Relaxed structures from a DFT study of the gas-phase reaction Ru(cyclo[CHCHCHCHN])(EtCp) + C6H5OH → Ru(OC6H5)(EtCp) + cyclo[CHCHCHCHNH]; second reactant: a molecular model of a phenolic hydroxyl, surface modeled: an oxidised carbon mask, or a resist

They can include metastable forms and fragments. Learned potentials proposed many of the starting structures.

The reactants' complex (17 C, 19 H, 1 N, 1 O and 1 Ru atoms, singlet), relaxed in ωB97X-D3(BJ):
39
pbc="F F F"
Ru 1.47 0.681 1.185
C -1.992 1.531 0.094
H -1.172 1.686 -0.621
H -2.014 2.385 0.79
H -2.936 1.536 -0.473
C -1.819 0.204 0.831
H -2.689 0.027 1.488
H -1.806 -0.624 0.109
C -0.584 0.121 1.686
C 0.28 -1.018 1.811
H 0.177 -1.94 1.242
C 1.272 -0.734 2.8
H 2.07 -1.402 3.122
C 1.038 0.593 3.285
H 1.62 1.109 4.049
C -0.107 1.115 2.6
H -0.542 2.102 2.751
C 2.872 2.29 0.699
H 3.107 3.131 1.349
C 3.554 1.038 0.624
H 4.418 0.721 1.206
C 2.89 0.289 -0.389
H 3.138 -0.699 -0.774
N 1.856 1.022 -0.935
C 1.834 2.231 -0.274
H 1.114 3 -0.549
O -0.128 0.533 -2.788
H 0.667 0.644 -2.208
C -0.771 -0.613 -2.457
C -0.13 -1.671 -1.796
H 0.928 -1.583 -1.541
C -0.847 -2.82 -1.457
H -0.336 -3.638 -0.94
C -2.202 -2.935 -1.772
H -2.76 -3.835 -1.502
C -2.833 -1.884 -2.446
H -3.894 -1.961 -2.704
C -2.128 -0.733 -2.789
H -2.614 0.099 -3.305
